Relaxed structures: I41/amd Sn(110) on Cmcm HfSi2(021)

9 cells of Sn(110) on 4 of HfSi2(021), with [001] along [31-2]; the film is strained by +2.6% and −2.2% in the plane and +0.2% along its normal. The learned potential PET-MAD placed the film on the substrate, for up to three pairs of terminations. DFT then relaxed up to 6 Å on each side of the interface, with the rest of the substrate held and the rest of the film rigid, and the same atoms of each slab alone.

The interface (Hf32Si64Sn54), relaxed in r2SCAN+rVV10:
150
Lattice="5.4742 8.1304 0 -9.1237 8.1304 0 0 0 38.4" pbc="T T F"
Si -5.47 4.949 7.148
Si -1.82 4.949 7.148
Si 1.829 4.949 7.148
Si -3.645 13.079 7.148
Si -7.296 9.311 7.585
Si -3.647 9.311 7.585
Si 0.003 9.311 7.585
Si 3.652 9.311 7.585
Hf -7.297 6.688 8.257
Hf -3.647 6.688 8.257
Hf 0.002 6.688 8.257
Hf 3.652 6.688 8.257
Hf 0 3.204 8.427
Hf -5.474 11.334 8.427
Hf -1.825 11.334 8.427
Hf 1.825 11.334 8.427
Si 0.002 0.478 9.086
Si -5.472 8.608 9.086
Si -1.822 8.608 9.086
Si 1.827 8.608 9.086
Si -5.473 5.131 9.471
Si -1.824 5.131 9.471
Si 1.826 5.131 9.471
Si -3.648 13.262 9.471
Si -1.825 2.928 10.392
Si 1.825 2.928 10.392
Si -3.65 11.059 10.392
Si 0 11.059 10.392
Si -7.298 7.724 10.813
Si -3.649 7.724 10.813
Si 0.001 7.724 10.813
Si 3.65 7.724 10.813
Hf -3.649 5.036 11.461
Hf 0 5.036 11.461
Hf -5.474 13.167 11.461
Hf -1.825 13.167 11.461
Hf -0.001 1.483 11.733
Hf -5.475 9.614 11.733
Hf -1.826 9.614 11.733
Hf 1.824 9.614 11.733
Si -5.474 6.913 12.395
Si -1.825 6.913 12.395
Si 1.825 6.913 12.395
Si -3.649 15.044 12.395
Si -1.825 3.543 12.743
Si 1.825 3.543 12.743
Si -3.649 11.674 12.743
Si 0 11.674 12.743
Si -7.299 9.471 13.675
Si -3.649 9.471 13.675
Si 0 9.471 13.675
Si 3.65 9.471 13.675
Si -3.654 6.102 14.045
Si 0.005 6.096 14.046
Si 3.65 6.098 14.051
Si -1.83 14.234 14.052
Hf -3.656 3.406 14.692
Hf -0.005 3.398 14.693
Hf -5.469 11.535 14.705
Hf -1.825 11.542 14.704
Hf -5.475 7.986 14.982
Hf -1.824 7.984 14.975
Hf 1.827 7.984 14.983
Hf -3.653 16.121 14.989
Si -1.831 5.287 15.637
Si 1.823 5.29 15.64
Si -5.48 5.292 15.663
Si -3.652 13.428 15.663
Si -1.846 1.911 15.995
Si -7.297 10.04 15.994
Si -3.633 10.046 16.007
Si -0.007 10.054 15.998
Si -3.646 7.847 16.949
Si -7.291 7.859 16.981
Si -0.003 7.865 16.951
Si 3.642 7.875 17.007
Si -0.014 4.444 17.317
Si -3.671 4.453 17.305
Si -5.455 12.575 17.353
Si -1.85 12.585 17.352
Hf -0.033 1.726 17.91
Hf -5.465 9.834 17.925
Hf -1.805 9.829 17.943
Hf 1.788 9.889 17.952
Hf -5.456 6.343 18.224
Hf -1.814 6.345 18.176
Hf 1.829 6.316 18.193
Hf -3.655 14.49 18.22
Si 1.813 3.58 18.719
Si -1.835 3.687 18.828
Si -3.634 11.737 18.807
Si -0.046 11.829 18.832
Si -3.685 8.23 19.286
Si 0.176 8.151 19.287
Si -7.392 8.377 19.315
Si 3.573 8.472 19.368
Sn -3.444 5.479 20.627
Sn 3.825 6.319 20.728
Sn -0.303 2.178 20.881
Sn 1.167 10.496 20.941
Sn -1.797 14.324 20.871
Sn 1.298 4.867 20.972
Sn -1.686 8.037 21.065
Sn -5.483 9.277 21.073
Sn -3.455 11.716 21.442
Sn -2.03 3.534 22.898
Sn -4.608 7.003 22.938
Sn -8.565 8.128 22.901
Sn -0.38 6.125 23.044
Sn -6.862 11.004 23.03
Sn -0.686 12.162 22.986
Sn 1.681 8.459 23.125
Sn -2.646 9.559 23.417
Sn -4.877 13.525 23.425
Sn 3.914 8.643 25.035
Sn 0.105 3.121 25.061
Sn -3.961 4.133 25.096
Sn 1.823 5.79 25.116
Sn -2.333 6.804 25.142
Sn -6.503 7.766 25.077
Sn -0.23 9.606 25.07
Sn -2.533 13.223 25.145
Sn -4.794 10.372 25.172
Sn -1.108 4.929 27.16
Sn -5.366 5.832 27.16
Sn 0.717 7.639 27.16
Sn -3.541 8.542 27.16
Sn -7.799 9.445 27.16
Sn 2.542 10.349 27.16
Sn -1.716 11.252 27.16
Sn -5.974 12.156 27.16
Sn -4.149 14.866 27.16
Sn -0.807 1.756 29.283
Sn 1.017 4.467 29.283
Sn -3.24 5.37 29.283
Sn 2.842 7.177 29.283
Sn -1.416 8.08 29.283
Sn -5.673 8.983 29.283
Sn 0.409 10.79 29.283
Sn -3.849 11.694 29.283
Sn -2.024 14.404 29.283
Sn -2.009 3.573 31.296
Sn -0.184 6.283 31.296
Sn -4.442 7.187 31.296
Sn -8.699 8.09 31.296
Sn 1.641 8.993 31.296
Sn -2.617 9.897 31.296
Sn -6.875 10.8 31.296
Sn -0.792 12.607 31.296
Sn -5.05 13.51 31.296

The strained slab of I41/amd Sn(110) alone (Sn54), relaxed in r2SCAN+rVV10:
54
Lattice="5.4742 8.1304 0 -9.1237 8.1304 0 0 0 24" pbc="T T F"
Sn -0.242 2.017 6.908
Sn 1.582 4.727 6.908
Sn -2.676 5.63 6.908
Sn -6.933 6.533 6.907
Sn 3.407 7.437 6.908
Sn -0.851 8.339 6.908
Sn -5.109 9.243 6.909
Sn 0.974 11.05 6.908
Sn -3.284 11.953 6.908
Sn -2.058 3.297 8.831
Sn -0.234 6.007 8.832
Sn -4.491 6.91 8.832
Sn -8.748 7.814 8.831
Sn 1.591 8.717 8.831
Sn -2.666 9.62 8.832
Sn -6.924 10.524 8.832
Sn -0.842 12.33 8.831
Sn -5.099 13.234 8.831
Sn 0.338 3.42 10.966
Sn -3.92 4.324 10.966
Sn 2.163 6.131 10.966
Sn -2.095 7.034 10.966
Sn -6.353 7.937 10.966
Sn 3.988 8.841 10.965
Sn -0.27 9.744 10.966
Sn -4.528 10.647 10.966
Sn -2.704 13.358 10.965
Sn -1.333 4.876 12.994
Sn -5.591 5.78 12.994
Sn 0.492 7.587 12.994
Sn -3.766 8.49 12.994
Sn -8.024 9.393 12.994
Sn 2.316 10.297 12.994
Sn -1.942 11.2 12.994
Sn -6.199 12.103 12.994
Sn -4.374 14.814 12.994
Sn -1.033 1.704 15.118
Sn 0.792 4.414 15.118
Sn -3.466 5.318 15.118
Sn 2.617 7.125 15.118
Sn -1.641 8.028 15.118
Sn -5.899 8.931 15.118
Sn 0.184 10.738 15.118
Sn -4.074 11.641 15.118
Sn -2.249 14.351 15.118
Sn -2.234 3.521 17.13
Sn -0.409 6.231 17.13
Sn -4.667 7.134 17.13
Sn -8.925 8.038 17.13
Sn 1.415 8.941 17.13
Sn -2.842 9.844 17.13
Sn -7.1 10.748 17.13
Sn -1.017 12.555 17.13
Sn -5.275 13.458 17.13
